Relaxed point defects in GeS (Cmcm)

Each is one defect in a periodic cell, named by the atoms that it adds and removes. Nearby atoms may have rearranged, and its site needn't be the most stable one. Unless it was free, the lattice is the bulk crystal's, which may come from another functional.

S in place of one Ge atom (Ge23S25, charge -3, atomic moments summing to 0.6 μB), loosely relaxed in r2SCAN+rVV10:
48
Lattice="-10.2836 0 0 -5.1418 -6.7453 8.2866 -5.1418 6.7453 8.2866" pbc="T T T"
Ge -10.211 -0.762 2.062
S -8.505 -2.062 2.86
Ge -6.997 -0.406 3.046
Ge -3.404 -0.405 3.017
S -9.71 1.22 3.016
S -11.922 -1.795 3.176
S -5.164 -1.801 3.24
Ge -3.426 0.814 5.18
Ge -10.243 0.904 5.163
Ge -6.909 0.786 5.27
S -5.172 2.218 5.317
S -12.039 2.254 5.549
S -8.523 2.209 5.91
S -8.568 -2.152 7.081
S -12 -2.134 7.078
Ge -10.278 -0.672 7.116
Ge -13.718 -0.693 7.168
Ge -6.847 -0.716 7.228
S -10.3 4.415 7.212
S -13.849 4.811 7.218
S -5.131 -2.16 7.319
Ge -11.972 5.911 7.267
S -6.791 4.827 7.352
S -13.78 -4.951 8.475
S -6.742 -4.982 8.69
Ge -11.995 -5.986 9.139
Ge -8.611 -5.985 9.126
S -10.3 -4.505 9.196
Ge -13.694 0.601 9.308
S -15.432 2.04 9.305
Ge -10.276 0.528 9.373
Ge -6.88 0.593 9.365
S -11.973 2.027 9.397
S -8.586 2.029 9.533
S -12.046 -2.283 11.234
S -15.452 -2.274 11.274
S -8.585 -2.255 11.273
Ge -17.153 -0.817 11.407
Ge -13.744 -0.825 11.351
Ge -10.328 -0.809 11.511
S -8.624 1.912 13.232
S -12.023 1.948 13.274
S -15.458 2.029 13.284
Ge -13.758 0.558 13.432
Ge -17.153 0.556 13.481
Ge -10.328 0.454 13.721
Ge -13.805 -0.803 15.525
Ge -10.337 -0.132 16.194
